Relaxed structures: Fm-3m Li2O(111) on Pm-3m BaSnO3(110)

8 cells of Li2O(111) on 3 of BaSnO3(110), with [1-21] along [1-10]; the film is strained by +4.3% and −4.2% in the plane and +0.2% along its normal. The learned potential PET-MAD placed the film on the substrate, for up to three pairs of terminations. DFT then relaxed up to 6 Å on each side of the interface, with the rest of the substrate held and the rest of the film rigid, and the same atoms of each slab alone.

The interface (21 Ba, 112 Li, 119 O and 21 Sn atoms), relaxed in r2SCAN+rVV10:
273
Lattice="0 5.8312 0 -12.3698 0 0 0 0 51.84" pbc="T T F"
O -10.307 4.471 6.542
O -6.184 4.471 6.542
O -2.061 4.471 6.542
Ba -8.245 5.684 7.55
Ba -4.122 5.684 7.55
Ba 0.001 5.684 7.55
O -8.245 2.621 7.694
O -4.122 2.621 7.694
O 0.001 2.621 7.694
Sn -10.307 2.974 7.791
Sn -6.183 2.974 7.791
Sn -2.06 2.974 7.791
O -10.308 1.304 8.989
O -6.185 1.304 8.989
O -2.061 1.304 8.989
O -10.312 4.23 9.362
O -6.188 4.23 9.362
O -2.065 4.23 9.362
O -8.247 0.017 10.621
O -4.124 0.017 10.621
O -0.001 0.017 10.621
Sn -10.309 5.826 10.625
Sn -6.185 5.826 10.625
Sn -2.062 5.826 10.625
Ba -8.249 2.889 10.672
Ba -4.126 2.889 10.672
Ba -0.003 2.889 10.672
O -10.308 1.458 12.094
O -6.185 1.458 12.094
O -2.062 1.458 12.094
O -10.308 4.373 12.094
O -6.185 4.373 12.094
O -2.062 4.373 12.094
Ba -8.246 0 13.552
Ba -4.123 0 13.552
Ba 0 0 13.552
Sn -10.308 2.916 13.552
O -8.246 2.916 13.552
Sn -6.185 2.916 13.552
O -4.123 2.916 13.552
Sn -2.062 2.916 13.552
O 0 2.916 13.552
O -10.308 1.458 15.009
O -6.185 1.458 15.009
O -2.062 1.458 15.009
O -10.308 4.373 15.009
O -6.185 4.373 15.009
O -2.062 4.373 15.009
Sn -10.308 0 16.467
O -8.246 0 16.467
Sn -6.185 0 16.467
O -4.123 0 16.467
Sn -2.062 0 16.467
O 0 0 16.467
Ba -8.246 2.916 16.467
Ba -4.123 2.916 16.467
Ba 0 2.916 16.467
O -10.308 1.458 17.925
O -6.185 1.458 17.925
O -2.062 1.458 17.925
O -10.308 4.373 17.925
O -6.185 4.373 17.925
O -2.062 4.373 17.925
Ba -8.246 0 19.383
Ba -4.123 0 19.383
Ba 0 0 19.383
Sn -10.308 2.916 19.383
O -8.246 2.916 19.383
Sn -6.185 2.916 19.383
O -4.123 2.916 19.383
Sn -2.062 2.916 19.383
O 0 2.916 19.383
O -10.308 1.458 20.841
O -6.185 1.458 20.841
O -2.062 1.458 20.841
O -10.308 4.373 20.841
O -6.185 4.373 20.841
O -2.062 4.373 20.841
O -8.247 0.021 22.32
O -4.119 0.018 22.298
O -0.004 0.018 22.297
Ba -8.247 2.893 22.257
Ba -4.119 2.893 22.26
Ba -0.004 2.893 22.26
Sn -10.311 5.823 22.312
Sn -6.183 5.823 22.311
Sn -2.062 5.829 22.31
O -10.327 4.219 23.554
O -6.167 4.218 23.553
O -2.061 4.269 23.615
O -10.341 1.298 23.939
O -6.154 1.298 23.939
O -2.06 1.329 23.929
Sn -10.308 2.964 25.117
Sn -6.185 2.964 25.116
Sn -2.061 2.972 25.144
O -8.246 2.654 25.192
O -4.119 2.671 25.268
O -0.004 2.671 25.273
Ba -8.246 5.737 25.432
Ba -4.115 5.742 25.423
Ba -0.008 5.743 25.424
O -10.297 4.469 26.34
O -6.195 4.469 26.339
O -2.062 4.407 26.47
Li -3.472 3.973 28.089
Li -0.638 3.97 28.088
Li -9.847 4.109 28.127
Li -6.636 4.111 28.127
Li -11.327 1.331 28.392
Li -5.155 1.331 28.392
Li -2.056 1.256 28.394
Li -8.241 1.399 28.41
O -3.612 0.312 28.815
O -0.5 0.312 28.814
O -9.775 0.399 28.873
O -6.706 0.4 28.874
O -8.241 3.269 28.935
O -2.055 3.12 29.021
O -11.37 3.201 28.954
O -5.111 3.202 28.953
Li -11.361 5.126 29.46
Li -5.12 5.126 29.46
Li -2.055 5.105 29.501
Li -8.241 5.173 29.474
Li -9.795 2.345 29.617
Li -6.686 2.346 29.617
Li -3.604 2.283 29.641
Li -0.507 2.283 29.642
Li -9.792 0.343 30.845
Li -6.689 0.343 30.845
Li -3.607 0.319 30.855
Li -0.505 0.318 30.855
Li -2.056 3.248 30.93
Li -11.342 3.285 30.909
Li -8.241 3.307 30.898
Li -5.139 3.285 30.909
O -11.338 5.22 31.527
O -8.241 5.234 31.533
O -5.144 5.22 31.527
O -2.056 5.212 31.523
O -9.788 2.324 31.559
O -6.694 2.324 31.559
O -3.605 2.293 31.574
O -0.507 2.293 31.574
Li -11.33 1.34 32.204
Li -8.241 1.347 32.194
Li -5.152 1.34 32.204
Li -2.056 1.326 32.209
Li -9.787 4.272 32.205
Li -6.694 4.272 32.205
Li -3.602 4.263 32.211
Li -0.509 4.263 32.211
Li -9.787 2.346 33.52
Li -6.695 2.346 33.52
Li -3.602 2.346 33.52
Li -0.51 2.346 33.52
Li -11.333 5.262 33.52
Li -8.241 5.262 33.52
Li -5.148 5.262 33.52
Li -2.056 5.262 33.52
O -11.333 1.374 34.181
O -8.241 1.374 34.181
O -5.149 1.374 34.181
O -2.056 1.374 34.181
O -9.787 4.289 34.181
O -6.695 4.289 34.181
O -3.602 4.289 34.181
O -0.51 4.289 34.181
Li -9.787 0.402 34.842
Li -6.695 0.402 34.842
Li -3.602 0.402 34.842
Li -0.51 0.402 34.842
Li -11.333 3.318 34.842
Li -8.241 3.318 34.842
Li -5.148 3.318 34.842
Li -2.056 3.318 34.842
Li -11.333 1.374 36.162
Li -8.241 1.374 36.162
Li -5.148 1.374 36.162
Li -2.056 1.374 36.162
Li -9.787 4.29 36.162
Li -6.695 4.29 36.162
Li -3.602 4.29 36.162
Li -0.51 4.29 36.162
O -9.787 0.402 36.823
O -6.695 0.402 36.823
O -3.602 0.402 36.823
O -0.51 0.402 36.823
O -11.333 3.318 36.823
O -8.241 3.318 36.823
O -5.149 3.318 36.823
O -2.056 3.318 36.823
Li -9.787 2.346 37.484
Li -6.695 2.346 37.484
Li -3.602 2.346 37.484
Li -0.51 2.346 37.484
Li -11.333 5.261 37.484
Li -8.241 5.261 37.484
Li -5.148 5.261 37.484
Li -2.056 5.261 37.484
Li -9.787 0.402 38.803
Li -6.695 0.402 38.803
Li -3.602 0.402 38.803
Li -0.51 0.402 38.803
Li -11.333 3.318 38.803
Li -8.241 3.318 38.803
Li -5.148 3.318 38.803
Li -2.056 3.318 38.803
O -9.787 2.346 39.464
O -6.695 2.346 39.464
O -3.602 2.346 39.464
O -0.51 2.346 39.464
O -11.333 5.261 39.464
O -8.241 5.261 39.464
O -5.149 5.261 39.464
O -2.056 5.261 39.464
Li -11.333 1.374 40.125
Li -8.241 1.374 40.125
Li -5.148 1.374 40.125
Li -2.056 1.374 40.125
Li -9.787 4.289 40.125
Li -6.695 4.289 40.125
Li -3.602 4.289 40.125
Li -0.51 4.289 40.125
Li -9.786 2.376 41.425
Li -6.694 2.376 41.425
Li -3.602 2.376 41.425
Li -0.509 2.376 41.425
Li -11.333 5.292 41.425
Li -8.24 5.292 41.425
Li -5.148 5.292 41.425
Li -2.055 5.292 41.425
O -11.333 1.41 42.077
O -8.24 1.41 42.077
O -5.148 1.41 42.077
O -2.055 1.41 42.077
O -9.787 4.326 42.077
O -6.694 4.326 42.077
O -3.602 4.326 42.077
O -0.509 4.326 42.077
Li -9.786 0.453 42.739
Li -6.694 0.453 42.739
Li -3.601 0.453 42.739
Li -0.509 0.453 42.739
Li -11.332 3.369 42.739
Li -8.24 3.369 42.739
Li -5.147 3.369 42.739
Li -2.055 3.369 42.739
Li -11.332 1.451 44.042
Li -8.239 1.451 44.042
Li -5.147 1.451 44.042
Li -2.054 1.451 44.042
Li -9.785 4.366 44.042
Li -6.693 4.366 44.042
Li -3.6 4.366 44.042
Li -0.508 4.366 44.042
O -9.785 0.49 44.7
O -6.693 0.49 44.7
O -3.6 0.49 44.7
O -0.508 0.49 44.7
O -11.331 3.405 44.7
O -8.239 3.405 44.7
O -5.146 3.405 44.7
O -2.054 3.405 44.7
Li -9.785 2.481 45.333
Li -6.692 2.481 45.333
Li -3.6 2.481 45.333
Li -0.507 2.481 45.333
Li -11.331 5.396 45.333
Li -8.239 5.396 45.333
Li -5.146 5.396 45.333
Li -2.054 5.396 45.333

The strained slab of Fm-3m Li2O(111) alone (112 Li and 56 O atoms), relaxed in r2SCAN+rVV10:
168
Lattice="0 5.8312 0 -12.3698 0 0 0 0 30.24" pbc="T T F"
Li -11.332 1.234 6.581
Li -8.239 1.233 6.581
Li -5.147 1.234 6.581
Li -2.055 1.235 6.582
Li -9.786 4.149 6.581
Li -6.693 4.149 6.581
Li -3.601 4.149 6.581
Li -0.508 4.149 6.582
O -9.786 0.301 7.212
O -6.693 0.301 7.212
O -3.601 0.301 7.212
O -0.508 0.301 7.212
O -11.332 3.217 7.212
O -8.239 3.217 7.212
O -5.147 3.217 7.212
O -2.054 3.217 7.212
Li -9.786 2.257 7.879
Li -6.693 2.256 7.879
Li -3.601 2.256 7.88
Li -0.508 2.256 7.879
Li -11.332 5.173 7.879
Li -8.24 5.172 7.879
Li -5.147 5.173 7.878
Li -2.054 5.172 7.878
Li -9.785 0.337 9.191
Li -6.693 0.336 9.191
Li -3.601 0.335 9.191
Li -0.508 0.336 9.191
Li -11.332 3.252 9.19
Li -8.239 3.251 9.19
Li -5.147 3.254 9.191
Li -2.054 3.252 9.191
O -9.786 2.292 9.852
O -6.693 2.293 9.852
O -3.601 2.293 9.852
O -0.508 2.293 9.852
O -11.332 5.208 9.852
O -8.239 5.208 9.852
O -5.147 5.208 9.852
O -2.055 5.208 9.852
Li -11.332 1.332 10.513
Li -8.239 1.332 10.513
Li -5.147 1.333 10.512
Li -2.055 1.333 10.512
Li -9.786 4.248 10.513
Li -6.694 4.248 10.513
Li -3.601 4.247 10.513
Li -0.508 4.248 10.513
Li -9.786 2.332 11.819
Li -6.693 2.332 11.819
Li -3.601 2.332 11.819
Li -0.508 2.332 11.819
Li -11.332 5.248 11.819
Li -8.24 5.248 11.819
Li -5.147 5.248 11.819
Li -2.055 5.248 11.819
O -11.332 1.36 12.48
O -8.24 1.36 12.48
O -5.147 1.36 12.48
O -2.055 1.36 12.48
O -9.786 4.276 12.48
O -6.694 4.276 12.48
O -3.601 4.276 12.48
O -0.509 4.276 12.48
Li -9.786 0.388 13.141
Li -6.694 0.388 13.141
Li -3.601 0.388 13.141
Li -0.509 0.388 13.141
Li -11.332 3.304 13.141
Li -8.24 3.304 13.141
Li -5.147 3.304 13.141
Li -2.055 3.304 13.141
Li -11.332 1.361 14.461
Li -8.24 1.361 14.461
Li -5.147 1.361 14.461
Li -2.055 1.361 14.461
Li -9.786 4.276 14.461
Li -6.693 4.276 14.461
Li -3.601 4.276 14.461
Li -0.508 4.276 14.461
O -9.786 0.388 15.122
O -6.694 0.388 15.122
O -3.601 0.388 15.122
O -0.509 0.388 15.122
O -11.332 3.304 15.122
O -8.24 3.304 15.122
O -5.147 3.304 15.122
O -2.055 3.304 15.122
Li -9.786 2.332 15.783
Li -6.694 2.332 15.783
Li -3.601 2.332 15.783
Li -0.509 2.332 15.783
Li -11.332 5.248 15.783
Li -8.24 5.248 15.783
Li -5.147 5.248 15.783
Li -2.055 5.248 15.783
Li -9.786 0.389 17.102
Li -6.693 0.389 17.102
Li -3.601 0.389 17.102
Li -0.508 0.389 17.102
Li -11.332 3.304 17.102
Li -8.24 3.304 17.102
Li -5.147 3.304 17.102
Li -2.055 3.304 17.102
O -9.786 2.332 17.763
O -6.694 2.332 17.763
O -3.601 2.332 17.763
O -0.509 2.332 17.763
O -11.332 5.248 17.763
O -8.24 5.248 17.763
O -5.147 5.248 17.763
O -2.055 5.248 17.763
Li -11.332 1.36 18.424
Li -8.24 1.36 18.424
Li -5.147 1.36 18.424
Li -2.055 1.36 18.424
Li -9.786 4.276 18.424
Li -6.694 4.276 18.424
Li -3.601 4.276 18.424
Li -0.509 4.276 18.424
Li -9.785 2.362 19.724
Li -6.693 2.362 19.724
Li -3.6 2.362 19.724
Li -0.508 2.362 19.724
Li -11.332 5.278 19.724
Li -8.239 5.278 19.724
Li -5.147 5.278 19.724
Li -2.054 5.278 19.724
O -11.332 1.397 20.376
O -8.239 1.397 20.376
O -5.147 1.397 20.376
O -2.054 1.397 20.376
O -9.785 4.312 20.376
O -6.693 4.312 20.376
O -3.601 4.312 20.376
O -0.508 4.312 20.376
Li -9.785 0.44 21.038
Li -6.692 0.44 21.038
Li -3.6 0.44 21.038
Li -0.507 0.44 21.038
Li -11.331 3.355 21.038
Li -8.239 3.355 21.038
Li -5.146 3.355 21.038
Li -2.054 3.355 21.038
Li -11.331 1.437 22.341
Li -8.238 1.437 22.341
Li -5.146 1.437 22.341
Li -2.053 1.437 22.341
Li -9.784 4.353 22.341
Li -6.692 4.353 22.341
Li -3.599 4.353 22.341
Li -0.507 4.353 22.341
O -9.784 0.476 23
O -6.692 0.476 23
O -3.599 0.476 23
O -0.507 0.476 23
O -11.33 3.392 23
O -8.238 3.392 23
O -5.145 3.392 23
O -2.053 3.392 23
Li -9.784 2.467 23.633
Li -6.691 2.467 23.633
Li -3.599 2.467 23.633
Li -0.506 2.467 23.633
Li -11.33 5.383 23.633
Li -8.238 5.383 23.633
Li -5.145 5.383 23.633
Li -2.053 5.383 23.633
